Relaxed point defects in Zr3TiO8 (I-42m)

Each is one defect in a periodic cell, named by the atoms that it adds and removes. Nearby atoms may have rearranged, and its site needn't be the most stable one. Unless it was free, the lattice is the bulk crystal's, which may come from another functional.

Sc in place of one Zr atom (O40ScTi5Zr14, charge +1), loosely relaxed in r2SCAN:
60
Lattice="7.5622 2.5207 -5.2308 -2.5207 7.5622 -5.2308 7.5622 2.5207 5.2308" pbc="T T T"
O 4.035 9.097 -8.853
Zr 7.612 10.048 -7.973
Zr 5.013 7.555 -7.877
O 1.572 8.581 -6.965
O 6.567 8.574 -6.998
O 8.977 8.996 -6.321
O 3.996 8.934 -6.219
O 6.213 6.211 -6.061
Zr 7.633 7.66 -5.371
Ti 5.047 5.024 -5.253
Zr 2.578 7.591 -5.303
Ti 5.047 10.067 -5.175
Ti 10.086 10.059 -5.249
O -1.101 6.148 -4.352
O 6.07 8.722 -4.3
O 11.224 9.009 -4.251
O 8.964 11.198 -4.343
O 6.211 4.048 -4.198
O 4.079 6.228 -4.202
O 8.761 6.18 -4.242
O 1.457 6.344 -3.777
O 8.721 3.566 -3.734
O 11.408 6.469 -3.659
O 8.632 8.67 -3.709
O 3.608 3.564 -3.641
O 3.453 8.661 -3.643
Zr 5.101 2.58 -2.618
Zr 2.591 4.993 -2.623
Zr 9.974 7.535 -2.611
Zr 7.602 10.102 -2.644
Sc 7.696 4.819 -2.546
Zr 4.845 7.721 -2.542
O 6.599 6.587 -2.401
O 1.059 4.018 -1.687
O 11.095 3.993 -1.741
O 6.017 9.193 -1.7
O 3.958 6.103 -1.58
O 9.04 6.077 -1.57
O 11.167 8.952 -1.624
O 6.073 3.997 -1.54
O 1.424 1.487 -1.056
O 8.682 8.705 -1.085
O 8.685 3.538 -1.022
O 3.573 3.622 -0.972
O 11.499 6.386 -0.994
O 3.625 8.703 -1.007
O 6.406 6.569 -0.929
Zr 10.088 4.99 -0.058
Zr 0.027 0.07 -0.024
Zr 4.98 4.981 0.014
Ti 2.43 2.541 0.079
Ti 7.762 7.65 0.095
O 3.608 1.315 0.848
O 6.381 3.603 1.012
O 8.692 6.328 0.989
O 8.958 3.855 1.53
O 6.079 6.056 1.631
Zr 4.997 2.611 2.626
Zr 7.6 5.028 2.588
O 6.47 3.642 3.641

Sc in place of one Zr atom (O40ScTi5Zr14, charge +3), loosely relaxed in r2SCAN:
60
Lattice="7.5622 2.5207 -5.2308 -2.5207 7.5622 -5.2308 7.5622 2.5207 5.2308" pbc="T T T"
O 3.838 8.929 -8.892
Zr 5.003 7.6 -7.882
Zr 7.643 9.988 -7.818
O 6.51 8.57 -6.85
O 1.264 8.731 -6.758
O 6.153 6.103 -6.274
O 8.987 8.932 -6.3
O 3.87 8.999 -6.277
Zr 7.58 7.516 -5.262
Zr 2.518 7.563 -5.256
Ti 5.05 5.012 -5.216
Ti 4.994 10.055 -5.216
Ti 10.045 10.054 -5.203
Sc 12.416 12.442 -5.222
O 3.902 6.174 -4.322
O 11.191 8.889 -4.333
O 6.221 9.001 -4.278
O 6.167 3.92 -4.23
O -1.158 6.187 -4.204
O 8.993 6.22 -4.189
O 8.904 11.173 -4.234
O 3.587 3.583 -3.668
O 1.442 6.438 -3.684
O 6.501 6.549 -3.662
O 8.685 8.634 -3.706
O 3.675 8.697 -3.708
O 8.709 3.66 -3.621
Zr 10.092 7.54 -2.653
Zr 5.055 7.638 -2.658
Zr 7.615 10.026 -2.705
Zr 5.004 2.506 -2.619
Zr 2.529 4.998 -2.64
Zr 7.517 5.157 -2.61
O 6.105 4.016 -1.67
O 4.054 6.094 -1.73
O 11.075 9.07 -1.691
O 1.127 3.841 -1.57
O 11.112 3.965 -1.579
O 9.072 6.082 -1.601
O 6.071 9.154 -1.63
O 11.559 6.429 -1.056
O 3.554 8.595 -1.081
O 8.637 8.686 -1.052
O 8.639 3.601 -0.997
O 3.699 3.72 -1.034
O 6.507 6.504 -1.031
Zr 5.088 5.104 -0.067
Zr 10.052 5.022 0.034
Ti 7.553 7.638 0.059
O 1.334 1.301 0.162
Ti 2.784 2.713 0.195
O 6.466 3.721 0.947
O 8.643 6.434 0.989
O 3.756 1.382 1.087
O 3.922 3.863 1.507
O 6.05 6.157 1.553
O 9.051 4.04 1.777
Zr 7.47 5.111 2.534
Zr 5.048 2.469 2.634
O 6.619 3.539 3.588

Sc in place of one Zr atom (O40ScTi5Zr14, charge +2, atomic moments summing to 0.9 μB), loosely relaxed in r2SCAN:
60
Lattice="7.5622 2.5207 -5.2308 -2.5207 7.5622 -5.2308 7.5622 2.5207 5.2308" pbc="T T T"
O 3.846 8.932 -8.869
Zr 4.99 7.589 -7.869
Zr 7.624 9.977 -7.8
O 6.512 8.53 -6.858
O 1.269 8.753 -6.767
O 6.169 6.038 -6.266
O 8.969 8.923 -6.273
O 3.872 8.989 -6.263
Zr 7.58 7.514 -5.256
Zr 2.513 7.566 -5.266
Ti 5.043 5.012 -5.176
Ti 5.001 10.063 -5.219
Ti 10.053 10.061 -5.221
Sc 12.445 12.432 -5.192
O 3.911 6.212 -4.312
O 11.184 8.89 -4.337
O 6.219 8.994 -4.29
O 6.181 3.9 -4.24
O -1.159 6.185 -4.202
O 8.997 6.23 -4.201
O 8.907 11.174 -4.239
O 3.595 3.61 -3.673
O 1.442 6.448 -3.664
O 8.67 8.626 -3.685
O 3.669 8.699 -3.693
O 8.736 3.68 -3.65
O 6.498 6.531 -3.649
Zr 10.09 7.538 -2.651
Zr 7.628 10.041 -2.699
Zr 5.017 2.542 -2.615
Zr 2.541 5.019 -2.622
Zr 7.535 5.147 -2.593
Zr 5.042 7.63 -2.647
O 6.112 4.028 -1.668
O 4.047 6.097 -1.729
O 11.062 9.069 -1.689
O 1.135 3.853 -1.58
O 11.112 3.953 -1.596
O 9.089 6.077 -1.607
O 6.04 9.208 -1.649
O 11.613 6.416 -1.059
O 3.568 8.62 -1.061
O 8.662 3.596 -0.995
O 3.705 3.73 -1.03
O 6.486 6.536 -1.023
O 8.627 8.709 -1.041
Zr 5.087 5.112 -0.074
Zr 10.063 5.013 0.015
O 1.354 1.301 0.137
Ti 7.558 7.649 0.052
Ti 2.778 2.711 0.182
O 6.478 3.724 0.954
O 8.642 6.435 0.981
O 3.768 1.39 1.083
O 3.924 3.861 1.516
O 6.042 6.155 1.556
O 9.06 4.046 1.766
Zr 7.504 5.155 2.499
Zr 5.018 2.438 2.626
O 6.682 3.525 3.584

Sc in place of one Zr atom (O96ScTi12Zr35, charge -1), loosely relaxed in r2SCAN:
144
Lattice="7.5622 7.5622 5.2308 7.5622 -7.5622 -5.2308 -5.0415 5.0415 -10.4616" pbc="T T T"
Zr 2.523 -2.507 -15.676
O 3.579 -1.452 -14.086
Sc 2.52 0.002 -13.076
O 1.07 -1.057 -12.064
O 3.978 1.053 -12.067
O 3.704 -1.45 -11.415
O 1.345 1.449 -11.417
O 6.444 1.39 -11.42
O 8.682 3.639 -11.423
O -1.406 3.653 -11.415
Ti 2.525 -2.507 -10.468
Zr 0.02 0.001 -10.475
Zr 5.028 0.004 -10.476
Ti -2.519 2.523 -10.459
Ti 2.521 2.51 -10.467
Ti 7.562 2.519 -10.459
Zr -0.003 5.038 -10.458
Zr 5.049 5.038 -10.462
O 1.41 -1.394 -9.482
O 6.444 -1.401 -9.496
O -1.398 1.402 -9.497
O 3.634 1.395 -9.486
O 8.686 1.39 -9.498
O 1.401 3.646 -9.502
O 6.431 3.633 -9.505
O 8.637 6.384 -9.504
O 6.091 -3.995 -8.826
O 3.998 -1.045 -8.817
O 1.047 1.049 -8.816
O 6.088 1.045 -8.818
O -1.055 4.005 -8.817
O 3.998 3.996 -8.816
O 9.037 3.981 -8.812
O 1.056 6.092 -8.822
O 6.078 6.077 -8.807
Zr 5.045 -2.522 -7.852
Zr -0.01 2.532 -7.855
Zr -2.556 5.072 -7.855
Zr 2.524 0.006 -7.845
Zr 7.562 -0.006 -7.847
Zr 5.056 2.529 -7.844
Zr 10.083 2.516 -7.842
Zr 2.52 5.037 -7.848
Zr 7.597 5.077 -7.836
Zr 0 7.561 -7.848
Zr 5.042 7.565 -7.848
O 3.566 -3.557 -6.876
O 1.473 -1.466 -6.859
O 6.513 -1.475 -6.867
O -1.467 1.466 -6.871
O 3.576 1.477 -6.866
O 8.61 1.465 -6.869
O 1.476 3.563 -6.873
O 6.525 3.579 -6.871
O 11.571 3.551 -6.884
O -1.457 6.509 -6.874
O 3.57 6.512 -6.871
O 1.477 8.605 -6.871
O 6.506 8.61 -6.877
O 6.164 -3.929 -6.207
O 3.919 -1.118 -6.188
O 8.963 -1.128 -6.191
O 1.13 1.122 -6.191
O 6.167 1.127 -6.192
O -1.112 3.904 -6.187
O 3.922 3.92 -6.19
O 8.974 3.905 -6.187
O 1.13 6.159 -6.191
O 6.164 6.173 -6.191
O 3.915 8.961 -6.189
Ti 5.054 -5.044 -5.221
Zr 2.528 -2.52 -5.223
Zr 7.56 -2.538 -5.214
Ti 0.006 0.001 -5.229
Ti 5.047 0.001 -5.229
Ti 10.079 -0.004 -5.227
Zr -2.522 2.523 -5.235
Zr 2.524 2.521 -5.229
Zr 7.567 2.527 -5.233
Ti -0.003 5.039 -5.232
Ti 5.05 5.045 -5.234
Zr 2.523 7.56 -5.229
O 9.009 -3.859 -4.273
O 1.129 -1.122 -4.263
O 6.172 -1.116 -4.27
O 11.217 -1.114 -4.276
O -1.116 1.126 -4.272
O 3.922 1.122 -4.266
O 8.963 1.132 -4.267
O 1.125 3.916 -4.269
O 6.165 3.921 -4.268
O 11.2 3.916 -4.272
O 3.923 6.161 -4.27
O 3.911 11.201 -4.268
O 6.505 -3.585 -3.626
O 3.58 -1.481 -3.585
O 8.612 -1.457 -3.584
O 1.477 1.467 -3.594
O 6.515 1.479 -3.59
O 11.563 1.473 -3.586
O 3.568 3.566 -3.585
O 8.605 3.569 -3.582
O 1.478 6.51 -3.587
O 6.521 6.516 -3.591
O 3.569 8.602 -3.588
Zr 10.051 -2.555 -2.604
Zr 5.078 -2.549 -2.622
Zr 2.53 -0.01 -2.612
Zr 7.565 0.006 -2.611
Zr 12.592 -0.01 -2.606
Zr 0.001 2.513 -2.615
Zr 5.04 2.523 -2.607
Zr 10.09 2.524 -2.617
Zr 2.519 5.036 -2.606
Zr 7.568 5.047 -2.612
Zr 5.047 7.56 -2.618
O 6.079 -1.03 -1.652
O 11.119 -1.055 -1.644
O 1.048 -1.045 -1.637
O 3.997 1.045 -1.642
O 14.077 1.041 -1.644
O 9.034 1.059 -1.636
O 1.042 3.992 -1.642
O 6.092 3.999 -1.639
O 4 6.083 -1.644
O 8.674 -1.384 -0.957
O 1.392 1.408 -0.973
O 6.436 1.408 -0.96
O 11.479 1.403 -0.958
O 3.644 3.636 -0.953
O 8.687 3.65 -0.959
O 6.441 6.44 -0.958
O 3.647 8.677 -0.96
Ti 2.504 2.52 0.014
Ti 7.566 2.523 0.002
Zr 5.035 5.039 0.006
O 3.657 1.411 0.962
O 8.685 1.398 0.963
O 6.443 3.647 0.961
O 11.467 3.632 0.958
O 9.029 3.996 1.642
O 6.096 6.094 1.641
O 4.009 4.008 1.656
Zr 7.562 5.045 2.626

Bi in place of one Ti atom (BiO40Ti4Zr15, charge +1), loosely relaxed in r2SCAN:
60
Lattice="7.5622 2.5207 -5.2308 -2.5207 7.5622 -5.2308 7.5622 2.5207 5.2308" pbc="T T T"
O 3.988 9.036 -8.849
Zr 5.029 7.557 -7.873
Zr 7.569 10.09 -7.858
O 3.577 6.491 -6.869
O 1.444 8.621 -6.857
O 6.437 8.68 -6.819
O 3.822 8.874 -6.282
O 6.19 6.17 -6.212
O 8.953 8.958 -6.2
Ti 5.069 5.066 -5.226
Zr 2.478 7.501 -5.226
Zr 7.626 7.518 -5.239
Ti 10.056 10.11 -5.24
O 8.967 6.14 -4.277
O 3.923 6.174 -4.265
O 11.205 8.988 -4.28
O 8.952 11.229 -4.252
O 6.156 3.926 -4.245
O -1.11 6.16 -4.246
O 6.251 8.859 -4.182
O 3.566 3.579 -3.589
O 8.622 3.571 -3.626
O 1.476 6.506 -3.589
O 6.505 6.486 -3.607
O 8.636 8.617 -3.596
O 3.643 8.687 -3.647
Zr 5.032 2.51 -2.632
Zr 2.52 5.041 -2.617
Zr 7.577 5.043 -2.639
Zr 5.05 7.552 -2.605
Zr 10.083 7.564 -2.618
Zr 7.567 10.071 -2.599
O 6.165 3.918 -1.586
O 1.06 3.993 -1.645
O 11.162 3.977 -1.626
O 3.986 6.084 -1.647
O 9.034 6.112 -1.639
O 6.091 9.027 -1.615
O 8.781 3.732 -1.054
O 1.407 1.405 -0.992
O 3.658 3.638 -0.966
O 6.419 6.428 -0.983
O 11.509 6.44 -0.954
O 3.638 8.672 -0.988
O 8.661 8.678 -0.956
Ti 2.545 2.492 -0.008
Bi 7.566 2.522 0.001
Zr 4.98 5.088 -0.007
Zr 10.131 5.101 0.004
Ti 7.534 7.534 0.006
Zr 5.04 10.082 -0.003
O 3.655 1.376 0.978
O 6.348 3.739 1.049
O 8.687 6.428 0.963
O 8.958 3.916 1.581
O 3.973 3.992 1.639
O 6.11 6.123 1.62
Zr 5.038 2.533 2.637
Zr 7.553 5.051 2.626
O 6.516 3.577 3.616

Bi in place of one Ti atom (BiO40Ti4Zr15, charge -1), loosely relaxed in r2SCAN:
60
Lattice="7.5622 2.5207 -5.2308 -2.5207 7.5622 -5.2308 7.5622 2.5207 5.2308" pbc="T T T"
O 4.003 9.045 -8.874
Zr 4.988 7.593 -7.845
Zr 7.563 10.107 -7.845
O 1.32 8.673 -6.869
O 6.459 8.65 -6.824
O 3.703 8.789 -6.39
O 6.201 6.135 -6.187
O 8.952 8.933 -6.184
Zr 2.465 7.525 -5.269
Ti 10.065 10.107 -5.272
Ti 5.065 5.055 -5.195
Zr 7.599 7.508 -5.197
Bi 5.046 10.083 -5.232
O 8.925 6.116 -4.279
O 3.9 6.176 -4.281
O 11.246 9.009 -4.282
O 8.989 11.242 -4.277
O 6.13 3.873 -4.246
O -1.079 6.219 -4.244
O 6.334 8.743 -4.074
O 3.568 3.583 -3.576
O 8.608 3.563 -3.648
O 6.452 6.361 -3.597
O 1.478 6.508 -3.575
O 11.443 6.469 -3.613
O 3.611 8.666 -3.641
O 8.728 8.66 -3.614
Zr 5.038 2.493 -2.618
Zr 2.518 5.042 -2.618
Zr 7.614 5.008 -2.613
Zr 5.065 7.561 -2.618
Zr 10.081 7.564 -2.619
Zr 7.53 10.031 -2.624
O 1.059 3.993 -1.658
O 3.985 6.083 -1.662
O 6.144 3.949 -1.594
O 11.291 3.923 -1.638
O 8.99 6.203 -1.623
O 11.179 8.918 -1.621
O 6.083 9.04 -1.589
O 8.906 3.811 -1.163
O 1.352 1.432 -0.991
O 3.658 3.66 -0.952
O 11.529 6.398 -0.955
O 6.407 6.463 -0.958
O 3.698 8.641 -0.987
O 8.637 8.719 -0.954
Ti 2.534 2.495 -0.04
Zr 5.006 5.099 0.033
Zr 10.14 5.074 -0.035
Ti 7.535 7.544 0.038
Zr 5.041 10.081 -0.002
O 8.711 6.429 0.948
O 3.619 1.366 0.953
O 6.271 3.862 1.157
O 8.992 3.939 1.59
O 6.162 6.25 1.633
Zr 5.074 2.573 2.61
Zr 7.535 5.042 2.61
O 6.524 3.561 3.641

Bi in place of one Ti atom (BiO40Ti4Zr15, atomic moments summing to 0.9 μB), loosely relaxed in r2SCAN:
60
Lattice="7.5622 2.5207 -5.2308 -2.5207 7.5622 -5.2308 7.5622 2.5207 5.2308" pbc="T T T"
O 4 9.045 -8.865
Zr 5.013 7.575 -7.862
Zr 7.573 10.099 -7.856
O 1.386 8.645 -6.865
O 6.463 8.66 -6.835
O 3.766 8.833 -6.342
O 6.194 6.157 -6.207
O 8.959 8.945 -6.195
Ti 10.065 10.112 -5.263
Ti 5.074 5.058 -5.218
Zr 2.478 7.513 -5.249
Zr 7.618 7.512 -5.226
Bi 5.05 10.082 -5.236
O 8.957 6.13 -4.286
O -1.094 6.19 -4.25
O 3.918 6.172 -4.28
O 11.228 9.005 -4.29
O 8.975 11.232 -4.266
O 6.152 3.904 -4.249
O 6.298 8.802 -4.134
O 3.57 3.579 -3.586
O 8.626 3.57 -3.645
O 6.492 6.43 -3.606
O 1.484 6.512 -3.586
O 11.503 6.503 -3.602
O 8.68 8.633 -3.608
O 3.624 8.669 -3.642
Zr 5.039 2.502 -2.628
Zr 2.523 5.043 -2.622
Zr 7.598 5.023 -2.634
Zr 5.064 7.556 -2.619
Zr 10.086 7.561 -2.624
Zr 7.55 10.054 -2.617
O 1.061 3.994 -1.658
O 3.99 6.086 -1.661
O 6.15 3.944 -1.6
O 11.228 3.954 -1.634
O 9.019 6.153 -1.637
O 6.09 9.033 -1.608
O 11.153 8.971 -1.638
O 8.845 3.769 -1.117
O 1.383 1.416 -0.997
O 3.658 3.652 -0.963
O 6.417 6.448 -0.976
O 11.518 6.422 -0.954
O 3.671 8.664 -0.994
O 8.654 8.697 -0.959
Ti 2.543 2.491 -0.03
Zr 4.994 5.095 0.007
Zr 10.136 5.087 -0.016
Ti 7.537 7.542 0.017
O 3.647 1.379 0.963
O 8.703 6.434 0.95
O 6.316 3.8 1.098
O 8.987 3.938 1.587
O 6.136 6.184 1.621
Zr 5.058 2.551 2.618
Zr 7.548 5.046 2.614
O 6.518 3.575 3.625
Zr 7.564 2.522 5.222

Ba in place of one Zr atom (BaO40Ti5Zr14, charge -2), loosely relaxed in r2SCAN:
60
Lattice="7.5622 2.5207 -5.2308 -2.5207 7.5622 -5.2308 7.5622 2.5207 5.2308" pbc="T T T"
O 3.714 8.732 -8.777
Zr 5.125 7.6 -7.783
Zr 7.664 10.109 -7.831
O 1.549 8.476 -6.914
O 6.485 8.783 -6.805
O 6.204 6.328 -6.154
O 3.998 8.876 -6.193
O 8.957 9.065 -6.178
Ti 5.053 5.05 -5.374
Zr 2.627 7.51 -5.262
Zr 7.614 7.67 -5.2
Ti 5.04 10.081 -5.23
Ti 10.074 10.094 -5.085
O 9.057 6.375 -4.361
O 11.118 8.754 -4.36
O 4.024 6.167 -4.28
O 6.25 9.039 -4.27
O 8.794 11.245 -4.305
O 5.93 4.093 -4.072
O -0.893 5.987 -4.077
O 3.754 8.639 -3.663
O 8.891 3.876 -3.552
O 11.494 6.386 -3.56
O 8.679 8.739 -3.563
O 3.394 3.475 -3.517
O 1.642 6.612 -3.52
O 6.647 6.588 -3.546
Zr 7.523 10.171 -2.686
Zr 4.931 2.492 -2.603
Zr 2.514 5.043 -2.615
Zr 5.066 7.451 -2.624
Zr 10.084 7.563 -2.616
Zr 7.474 4.997 -2.547
O 11.055 4.124 -1.684
O 0.952 4.161 -1.709
O 4.087 5.912 -1.71
O 8.907 6.153 -1.669
O 6.396 8.754 -1.685
O 11.26 8.968 -1.665
O 6.12 3.808 -1.566
O 1.574 1.625 -1.155
O 3.469 8.449 -1.156
O 8.612 3.717 -0.967
O 3.651 3.532 -0.944
O 6.4 6.269 -0.928
O 11.267 6.532 -0.865
O 8.894 8.589 -0.868
Ti 7.547 7.551 -0.143
Zr 4.992 4.935 0.034
Zr 9.974 5.087 -0.028
Ba 5.04 10.079 0.001
Ti 2.528 2.504 0.144
O 3.813 1.36 0.926
O 8.579 6.435 0.946
O 6.362 3.567 0.968
O 8.855 3.966 1.572
O 5.96 6.014 1.686
Zr 5.085 2.43 2.55
Zr 7.535 5.146 2.602
O 6.206 3.848 3.552

Ba in place of one Zr atom (BaO40Ti5Zr14), loosely relaxed in r2SCAN:
60
Lattice="7.5622 2.5207 -5.2308 -2.5207 7.5622 -5.2308 7.5622 2.5207 5.2308" pbc="T T T"
O 3.658 8.882 -8.884
Zr 4.882 7.598 -7.951
Zr 7.417 9.99 -7.778
O 1.513 8.489 -6.943
O 3.775 6.298 -6.789
O 6.336 8.529 -6.731
O 3.888 8.841 -6.334
O 8.892 9.074 -6.148
O 6.499 5.726 -6.043
Zr 2.533 7.517 -5.283
Ti 5.025 9.894 -5.332
Ti 5.04 5.05 -5.163
Zr 7.602 7.582 -5.158
Ti 10.034 10.16 -5.186
O 9.075 6.364 -4.329
O 11.153 8.933 -4.275
O 8.802 11.223 -4.32
O 3.917 6.192 -4.215
O 6.201 9.004 -4.228
O -1.094 6.119 -4.088
O 5.941 4.132 -3.778
O 3.707 8.67 -3.811
O 3.427 3.576 -3.569
O 11.554 6.492 -3.556
O 8.619 8.704 -3.575
O 8.788 3.828 -3.538
O 6.616 6.592 -3.501
O 1.509 6.676 -3.528
Zr 5.059 7.608 -2.654
Zr 10.026 7.602 -2.664
Zr 7.499 10.218 -2.722
Zr 2.572 5.183 -2.627
Zr 4.947 2.593 -2.545
Zr 7.483 4.985 -2.446
O 10.948 3.986 -1.688
O 1.044 4.271 -1.666
O 9.135 6.066 -1.668
O 4.125 6.043 -1.636
O 6.359 8.829 -1.634
O 6.161 3.786 -1.302
O 3.426 8.526 -1.274
O 1.564 1.687 -1.243
O 3.65 3.635 -0.973
O 8.633 3.555 -0.975
O 11.922 6.144 -0.857
O 6.521 6.289 -0.865
O 8.869 8.565 -0.905
Ba 14.924 5.291 -0.164
Ti 7.469 7.678 -0.076
Ti 2.516 2.569 0.041
Zr 10.056 5.062 -0.028
Zr 4.99 5.056 0.073
O 3.774 1.453 0.855
O 8.603 6.549 0.948
O 6.492 3.615 1.052
O 8.98 4.085 1.496
O 5.991 6.061 1.714
Zr 4.842 2.295 2.498
O 6.632 3.485 2.528
Zr 7.725 5.354 2.515

Ba in place of one Zr atom (BaO40Ti5Zr14, charge -1, atomic moments summing to 0.9 μB), loosely relaxed in r2SCAN:
60
Lattice="7.5622 2.5207 -5.2308 -2.5207 7.5622 -5.2308 7.5622 2.5207 5.2308" pbc="T T T"
O 3.687 8.838 -8.823
Zr 4.958 7.594 -7.894
Zr 7.488 10.032 -7.788
O 1.548 8.467 -6.947
O 3.772 6.342 -6.793
O 6.417 8.569 -6.78
O 3.945 8.875 -6.258
O 8.919 9.052 -6.157
O 6.413 5.902 -6.076
Ba 7.46 2.67 -5.304
Zr 2.565 7.547 -5.263
Ti 5.033 9.987 -5.255
Ti 5.007 5.08 -5.214
Zr 7.593 7.594 -5.19
Ti 10.041 10.138 -5.147
O 9.046 6.366 -4.332
O 11.157 8.906 -4.276
O 8.812 11.258 -4.305
O 3.928 6.192 -4.215
O 6.226 9 -4.246
O -1.024 6.079 -4.091
O 5.934 4.111 -3.925
O 3.73 8.665 -3.73
O 3.391 3.548 -3.555
O 8.861 3.87 -3.567
O 11.511 6.48 -3.569
O 8.649 8.725 -3.575
O 6.606 6.594 -3.522
O 1.532 6.656 -3.53
Zr 7.5 10.206 -2.713
Zr 4.918 2.568 -2.59
Zr 2.533 5.145 -2.623
Zr 5.06 7.568 -2.619
Zr 10.047 7.608 -2.643
Zr 7.489 5.016 -2.52
O 10.995 4.013 -1.686
O 1.02 4.214 -1.689
O 4.088 6.011 -1.662
O 9.071 6.089 -1.679
O 6.393 8.808 -1.65
O 6.115 3.855 -1.496
O 1.604 1.657 -1.222
O 3.446 8.497 -1.201
O 3.647 3.597 -0.967
O 8.627 3.59 -1.012
O 6.474 6.306 -0.907
O 11.711 6.25 -0.883
O 8.904 8.562 -0.882
Ti 7.503 7.636 -0.094
Zr 4.979 5.029 0.034
Zr 10.021 5.065 -0.048
Ti 2.52 2.549 0.088
O 6.363 3.609 0.832
O 3.82 1.453 0.869
O 8.579 6.481 0.928
O 8.908 4.003 1.477
O 5.981 6.044 1.694
Zr 4.934 2.382 2.522
Zr 7.647 5.257 2.535
O 6.58 3.532 2.978

Al in place of one Zr atom (AlO40Ti5Zr14, charge -1), loosely relaxed in r2SCAN:
60
Lattice="7.5622 2.5207 -5.2308 -2.5207 7.5622 -5.2308 7.5622 2.5207 5.2308" pbc="T T T"
O 3.998 9.045 -8.792
Zr 7.418 10.149 -7.881
Zr 4.986 7.548 -7.83
O 6.578 8.513 -6.953
O 3.555 6.477 -6.852
O 1.491 8.648 -6.852
O 6.191 6.139 -6.174
O 9.007 8.911 -6.188
O 3.939 8.985 -6.194
Ti 4.986 5.017 -5.312
Zr 7.505 2.571 -5.233
Zr 7.626 7.51 -5.231
Zr 2.522 7.562 -5.231
Ti 5.069 10.031 -5.158
Ti 10.083 10.082 -5.236
O 5.931 3.771 -4.364
O 9.202 6.314 -4.365
O 3.949 6.146 -4.268
O -1.1 6.358 -4.303
O 6.135 8.759 -4.306
O 11.247 9.001 -4.277
O 8.921 11.163 -4.279
O 1.438 6.522 -3.615
O 3.6 8.593 -3.609
O 8.605 8.605 -3.567
O 3.476 3.51 -3.52
O 8.441 3.743 -3.528
O 6.687 6.342 -3.524
Zr 5.11 2.666 -2.597
Al 7.565 5.041 -2.62
Zr 2.512 5.096 -2.634
Zr 10.012 7.422 -2.601
Zr 5.188 7.495 -2.644
Zr 7.624 10.1 -2.602
O 1.122 3.938 -1.65
O 11.127 3.987 -1.668
O 6.263 4.166 -1.715
O 8.869 5.917 -1.719
O 4.002 6.094 -1.669
O 6.031 9.132 -1.726
O 3.603 8.731 -0.951
O 8.668 8.66 -0.969
O 1.379 1.418 -0.948
O 8.833 3.409 -0.883
O 3.838 3.623 -0.941
O 11.293 6.457 -0.945
O 6.295 6.674 -0.878
Ti 2.578 2.543 -0.082
Zr 10.035 4.981 -0.004
Zr 5.09 5.103 -0.005
Ti 7.542 7.619 0.073
O 6.465 3.67 0.938
O 8.659 6.406 0.93
O 3.616 1.413 0.962
O 8.981 3.911 1.633
O 6.143 6.165 1.639
O 4.09 4.051 1.713
Zr 5.056 2.463 2.601
Zr 7.567 5.042 2.604
O 6.444 3.624 3.582

Al in place of one Zr atom (AlO40Ti5Zr14, charge +1), loosely relaxed in r2SCAN:
60
Lattice="7.5622 2.5207 -5.2308 -2.5207 7.5622 -5.2308 7.5622 2.5207 5.2308" pbc="T T T"
O 4.008 9.055 -8.839
Zr 7.506 10.134 -7.959
Zr 4.986 7.551 -7.869
O 6.564 8.575 -7.001
O 1.548 8.593 -6.917
O 9.009 9.001 -6.317
O 3.975 8.922 -6.208
O 6.256 6.193 -6.073
Zr 7.675 7.673 -5.385
Ti 5 5.04 -5.336
Zr 2.551 7.57 -5.299
Zr 7.522 2.65 -5.222
Ti 5.03 10.016 -5.153
Ti 10.106 10.083 -5.244
O 5.991 3.89 -4.315
O -1.11 6.319 -4.348
O 8.959 6.328 -4.344
O 6.07 8.675 -4.298
O 11.237 8.99 -4.275
O 8.982 11.214 -4.318
O 4.032 6.196 -4.226
O 1.396 6.376 -3.767
O 8.619 8.692 -3.69
O 3.518 3.536 -3.603
O 3.476 8.634 -3.638
O 8.483 3.726 -3.53
Zr 2.588 5.058 -2.656
Zr 5.095 2.617 -2.644
Zr 9.949 7.455 -2.644
Zr 4.937 7.69 -2.556
Zr 7.614 10.106 -2.624
O 6.68 6.393 -2.454
Al 7.753 4.733 -2.229
O 1.107 4.015 -1.717
O 11.125 3.967 -1.695
O 9.028 5.896 -1.691
O 6.033 9.185 -1.704
O 6.209 4.016 -1.599
O 4.004 6.095 -1.61
O 11.17 8.938 -1.627
O 8.695 8.627 -1.083
O 1.372 1.499 -0.971
O 8.683 3.526 -0.961
O 3.703 3.61 -0.999
O 11.407 6.408 -1.026
O 6.446 6.566 -0.985
O 3.663 8.697 -1.009
Ti 2.488 2.592 0.015
Zr 5.021 5.005 -0.004
Zr 10.098 4.99 -0.032
Ti 7.711 7.713 0.147
O 3.536 1.317 0.9
O 8.668 6.348 0.919
O 6.404 3.61 0.988
O 8.977 3.874 1.582
O 3.924 3.964 1.57
O 6.13 6.137 1.581
Zr 4.997 2.573 2.618
Zr 7.603 5.049 2.587
O 6.439 3.658 3.597
